Relaxed structures from a DFT study of SiFI3 adsorbed on Si-terminated C49-TiSi2(021) (axes a < c < b)

They can include metastable forms and reference structures, such as a clean host or a free molecule. Learned potentials proposed many of the starting structures, and made any amorphous part.

A slab (FI3Si61Ti30), relaxed in rev-vdW-DF2 with the first 50 atoms held:
95
Lattice="11.7086 0 0 -1.6479 11.592 0 0 0 27.5" pbc="T T F"
Si 1.822 2.099 6
Si 10.859 4.418 6
Si 8.188 6.736 6
Si 5.517 9.055 6
Si 2.845 11.373 6
Si 8.806 2.053 6.371
Si 6.135 4.371 6.371
Si 3.464 6.689 6.371
Si 0.793 9.008 6.371
Si 9.83 11.326 6.371
Ti 7.108 0.096 7.026
Ti 4.437 2.414 7.026
Ti 1.766 4.732 7.026
Ti -0.906 7.051 7.026
Ti 8.132 9.369 7.026
Ti 11.299 2.226 7.299
Ti 8.627 4.544 7.299
Ti 5.956 6.863 7.299
Ti 3.285 9.181 7.299
Ti 0.614 11.499 7.299
Si 9.6 0.269 7.954
Si 6.929 2.587 7.954
Si 4.258 4.906 7.954
Si 1.586 7.224 7.954
Si -1.085 9.543 7.954
Si 4.876 0.222 8.325
Si 2.205 2.541 8.325
Si -0.466 4.859 8.325
Si 8.571 7.177 8.325
Si 5.9 9.496 8.325
Si 0.732 0.844 9.162
Si 9.77 3.162 9.162
Si 7.098 5.481 9.162
Si 4.427 7.799 9.162
Si 1.756 10.117 9.162
Si 7.717 0.797 9.533
Si 5.045 3.115 9.533
Si 2.374 5.434 9.533
Si -0.297 7.752 9.533
Si 8.74 10.07 9.533
Ti 3.347 1.158 10.188
Ti 0.676 3.477 10.188
Ti 9.713 5.795 10.188
Ti 7.042 8.114 10.188
Ti 4.371 10.432 10.188
Ti 10.209 0.97 10.46
Ti 7.538 3.289 10.46
Ti 4.866 5.607 10.46
Ti 2.195 7.926 10.46
Ti -0.476 10.244 10.46
Si 5.843 1.339 11.135
Si 3.175 3.654 11.135
Si 0.501 5.974 11.134
Si 9.539 8.292 11.136
Si 6.867 10.611 11.134
Si 1.148 1.323 11.517
Si 10.187 3.643 11.516
Si 7.515 5.961 11.516
Si 4.844 8.28 11.516
Si 2.171 10.597 11.517
Si 8.716 1.949 12.328
Si 6.044 4.266 12.325
Si 3.374 6.586 12.328
Si 0.701 8.903 12.328
Si 9.739 11.22 12.328
Si 3.924 1.823 12.815
Si 1.259 4.143 12.804
Si 10.293 6.459 12.814
Si 7.617 8.781 12.814
Si 4.947 11.103 12.804
Ti 11.25 2.175 13.341
Ti 8.577 4.489 13.336
Ti 5.909 6.805 13.336
Ti 3.241 9.125 13.341
Ti 0.564 11.443 13.342
Ti 6.46 2.048 13.613
Ti 3.79 4.365 13.613
Ti 1.118 6.684 13.613
Ti 10.154 9.002 13.619
Ti 7.483 11.321 13.613
Si 8.482 7.075 14.348
Si 4.797 0.125 14.367
Si 2.12 2.448 14.367
Si -0.533 4.758 14.361
Si 5.809 9.416 14.361
Si 8.884 2.143 14.646
Si 6.212 4.459 14.643
Si 3.542 6.779 14.646
Si 0.878 9.098 14.644
Si 9.907 11.424 14.644
I 9.127 4.751 17.811
I 6.083 7.379 17.809
I 9.894 8.716 17.997
Si 8.349 6.927 18.607
F 8.293 6.863 20.204

A slab (FI3Si61Ti30), relaxed in rev-vdW-DF2 with the first 50 atoms held:
95
Lattice="11.7086 0 0 -1.6479 11.592 0 0 0 27.5" pbc="T T F"
Si 1.822 2.099 6
Si 10.859 4.418 6
Si 8.188 6.736 6
Si 5.517 9.055 6
Si 2.845 11.373 6
Si 8.806 2.053 6.371
Si 6.135 4.371 6.371
Si 3.464 6.689 6.371
Si 0.793 9.008 6.371
Si 9.83 11.326 6.371
Ti 7.108 0.096 7.026
Ti 4.437 2.414 7.026
Ti 1.766 4.732 7.026
Ti -0.906 7.051 7.026
Ti 8.132 9.369 7.026
Ti 11.299 2.226 7.299
Ti 8.627 4.544 7.299
Ti 5.956 6.863 7.299
Ti 3.285 9.181 7.299
Ti 0.614 11.499 7.299
Si 9.6 0.269 7.954
Si 6.929 2.587 7.954
Si 4.258 4.906 7.954
Si 1.586 7.224 7.954
Si -1.085 9.543 7.954
Si 4.876 0.222 8.325
Si 2.205 2.541 8.325
Si -0.466 4.859 8.325
Si 8.571 7.177 8.325
Si 5.9 9.496 8.325
Si 0.732 0.844 9.162
Si 9.77 3.162 9.162
Si 7.098 5.481 9.162
Si 4.427 7.799 9.162
Si 1.756 10.117 9.162
Si 7.717 0.797 9.533
Si 5.045 3.115 9.533
Si 2.374 5.434 9.533
Si -0.297 7.752 9.533
Si 8.74 10.07 9.533
Ti 3.347 1.158 10.188
Ti 0.676 3.477 10.188
Ti 9.713 5.795 10.188
Ti 7.042 8.114 10.188
Ti 4.371 10.432 10.188
Ti 10.209 0.97 10.46
Ti 7.538 3.289 10.46
Ti 4.866 5.607 10.46
Ti 2.195 7.926 10.46
Ti -0.476 10.244 10.46
Si 5.845 1.337 11.135
Si 3.172 3.655 11.137
Si 0.501 5.975 11.135
Si 9.537 8.294 11.133
Si 6.869 10.609 11.133
Si 1.149 1.324 11.517
Si 10.186 3.641 11.517
Si 7.515 5.959 11.517
Si 4.842 8.278 11.517
Si 2.171 10.597 11.517
Si 8.716 1.947 12.327
Si 6.044 4.264 12.327
Si 3.371 6.584 12.328
Si 0.701 8.903 12.327
Si 9.738 11.22 12.318
Si 3.928 1.819 12.818
Si 1.249 4.144 12.819
Si 10.287 6.466 12.805
Si 7.617 8.777 12.813
Si 4.953 11.095 12.805
Ti 11.252 2.163 13.34
Ti 8.582 4.486 13.342
Ti 5.906 6.805 13.338
Ti 3.233 9.127 13.342
Ti 0.559 11.444 13.34
Ti 6.463 2.045 13.615
Ti 3.789 4.365 13.617
Ti 1.116 6.686 13.615
Ti 10.152 9.003 13.609
Ti 7.485 11.318 13.609
Si 4.814 0.113 14.363
Si 2.128 2.451 14.362
Si -0.566 4.782 14.362
Si 8.488 7.083 14.37
Si 5.818 9.4 14.37
Si 8.886 2.138 14.645
Si 6.215 4.461 14.644
Si 3.542 6.781 14.644
Si 0.865 9.098 14.645
Si 9.9 11.406 14.634
I 2.869 0.263 17.701
I -0.126 2.938 17.681
I 9.128 10.62 18.291
Si 0.679 0.831 18.636
F 0.852 1.034 20.214

A slab (FI3Si61Ti30), relaxed in rev-vdW-DF2 with the first 50 atoms held:
95
Lattice="11.7086 0 0 -1.6479 11.592 0 0 0 27.5" pbc="T T F"
Si 1.822 2.099 6
Si 10.859 4.418 6
Si 8.188 6.736 6
Si 5.517 9.055 6
Si 2.845 11.373 6
Si 8.806 2.053 6.371
Si 6.135 4.371 6.371
Si 3.464 6.689 6.371
Si 0.793 9.008 6.371
Si 9.83 11.326 6.371
Ti 7.108 0.096 7.026
Ti 4.437 2.414 7.026
Ti 1.766 4.732 7.026
Ti -0.906 7.051 7.026
Ti 8.132 9.369 7.026
Ti 11.299 2.226 7.299
Ti 8.627 4.544 7.299
Ti 5.956 6.863 7.299
Ti 3.285 9.181 7.299
Ti 0.614 11.499 7.299
Si 9.6 0.269 7.954
Si 6.929 2.587 7.954
Si 4.258 4.906 7.954
Si 1.586 7.224 7.954
Si -1.085 9.543 7.954
Si 4.876 0.222 8.325
Si 2.205 2.541 8.325
Si -0.466 4.859 8.325
Si 8.571 7.177 8.325
Si 5.9 9.496 8.325
Si 0.732 0.844 9.162
Si 9.77 3.162 9.162
Si 7.098 5.481 9.162
Si 4.427 7.799 9.162
Si 1.756 10.117 9.162
Si 7.717 0.797 9.533
Si 5.045 3.115 9.533
Si 2.374 5.434 9.533
Si -0.297 7.752 9.533
Si 8.74 10.07 9.533
Ti 3.347 1.158 10.188
Ti 0.676 3.477 10.188
Ti 9.713 5.795 10.188
Ti 7.042 8.114 10.188
Ti 4.371 10.432 10.188
Ti 10.209 0.97 10.46
Ti 7.538 3.289 10.46
Ti 4.866 5.607 10.46
Ti 2.195 7.926 10.46
Ti -0.476 10.244 10.46
Si 5.845 1.337 11.135
Si 3.172 3.655 11.136
Si 0.501 5.975 11.135
Si 9.537 8.294 11.133
Si 6.869 10.61 11.133
Si 1.149 1.324 11.517
Si 10.186 3.641 11.517
Si 7.515 5.959 11.517
Si 4.842 8.279 11.517
Si 2.171 10.597 11.517
Si 8.716 1.947 12.326
Si 6.044 4.264 12.327
Si 3.371 6.584 12.328
Si 0.701 8.903 12.327
Si 9.739 11.22 12.318
Si 3.927 1.819 12.819
Si 1.249 4.145 12.817
Si 10.287 6.465 12.805
Si 7.617 8.777 12.813
Si 4.953 11.095 12.805
Ti 11.252 2.164 13.34
Ti 8.582 4.485 13.342
Ti 5.906 6.805 13.338
Ti 3.233 9.127 13.342
Ti 0.558 11.444 13.34
Ti 6.462 2.046 13.615
Ti 3.789 4.366 13.616
Ti 1.115 6.686 13.615
Ti 10.152 9.003 13.61
Ti 7.485 11.318 13.609
Si 4.814 0.112 14.363
Si 2.127 2.453 14.361
Si -0.564 4.781 14.363
Si 8.487 7.083 14.37
Si 5.818 9.4 14.369
Si 8.886 2.136 14.645
Si 6.215 4.461 14.644
Si 3.542 6.782 14.644
Si 0.865 9.098 14.645
Si 9.899 11.406 14.636
I 2.913 0.268 17.693
I -0.14 2.878 17.707
I 9.207 10.542 18.316
Si 0.721 0.789 18.648
F 0.901 0.996 20.224

A slab (FI3Si61Ti30), relaxed in rev-vdW-DF2 with the first 50 atoms held:
95
Lattice="11.7086 0 0 -1.6479 11.592 0 0 0 27.5" pbc="T T F"
Si 1.822 2.099 6
Si 10.859 4.418 6
Si 8.188 6.736 6
Si 5.517 9.055 6
Si 2.845 11.373 6
Si 8.806 2.053 6.371
Si 6.135 4.371 6.371
Si 3.464 6.689 6.371
Si 0.793 9.008 6.371
Si 9.83 11.326 6.371
Ti 7.108 0.096 7.026
Ti 4.437 2.414 7.026
Ti 1.766 4.732 7.026
Ti -0.906 7.051 7.026
Ti 8.132 9.369 7.026
Ti 11.299 2.226 7.299
Ti 8.627 4.544 7.299
Ti 5.956 6.863 7.299
Ti 3.285 9.181 7.299
Ti 0.614 11.499 7.299
Si 9.6 0.269 7.954
Si 6.929 2.587 7.954
Si 4.258 4.906 7.954
Si 1.586 7.224 7.954
Si -1.085 9.543 7.954
Si 4.876 0.222 8.325
Si 2.205 2.541 8.325
Si -0.466 4.859 8.325
Si 8.571 7.177 8.325
Si 5.9 9.496 8.325
Si 0.732 0.844 9.162
Si 9.77 3.162 9.162
Si 7.098 5.481 9.162
Si 4.427 7.799 9.162
Si 1.756 10.117 9.162
Si 7.717 0.797 9.533
Si 5.045 3.115 9.533
Si 2.374 5.434 9.533
Si -0.297 7.752 9.533
Si 8.74 10.07 9.533
Ti 3.347 1.158 10.188
Ti 0.676 3.477 10.188
Ti 9.713 5.795 10.188
Ti 7.042 8.114 10.188
Ti 4.371 10.432 10.188
Ti 10.209 0.97 10.46
Ti 7.538 3.289 10.46
Ti 4.866 5.607 10.46
Ti 2.195 7.926 10.46
Ti -0.476 10.244 10.46
Si 5.852 1.336 11.131
Si 3.182 3.666 11.148
Si 0.499 5.981 11.131
Si 9.535 8.288 11.136
Si 6.863 10.606 11.136
Si 1.11 1.279 11.492
Si 10.171 3.64 11.509
Si 7.501 5.953 11.517
Si 4.838 8.264 11.517
Si 2.173 10.582 11.509
Si 8.696 1.937 12.319
Si 6.03 4.257 12.319
Si 3.366 6.569 12.319
Si 0.694 8.883 12.319
Si 9.713 11.191 12.329
Si 3.959 1.81 12.825
Si 1.235 4.174 12.825
Si 10.282 6.454 12.814
Si 7.61 8.769 12.809
Si 4.943 11.088 12.814
Ti 11.207 2.165 13.319
Ti 8.568 4.485 13.324
Ti 5.895 6.793 13.34
Ti 3.235 9.114 13.324
Ti 0.567 11.401 13.319
Ti 6.454 2.058 13.605
Ti 1.13 6.679 13.604
Ti 10.149 8.988 13.617
Ti 7.47 11.312 13.617
Ti 3.805 4.385 13.676
Si 1.974 2.275 14.165
Si 4.805 0.096 14.376
Si -0.581 4.771 14.376
Si 8.47 7.066 14.363
Si 5.804 9.38 14.363
Si 8.872 2.144 14.64
Si 0.874 9.086 14.64
Si 9.901 11.408 14.646
Si 6.225 4.438 14.701
Si 3.518 6.788 14.701
I 2.906 3.351 16.285
I 6.906 4.824 17.384
I 3.802 7.519 17.384
Si 4.584 5.285 18.817
F 5.306 6.117 20.015
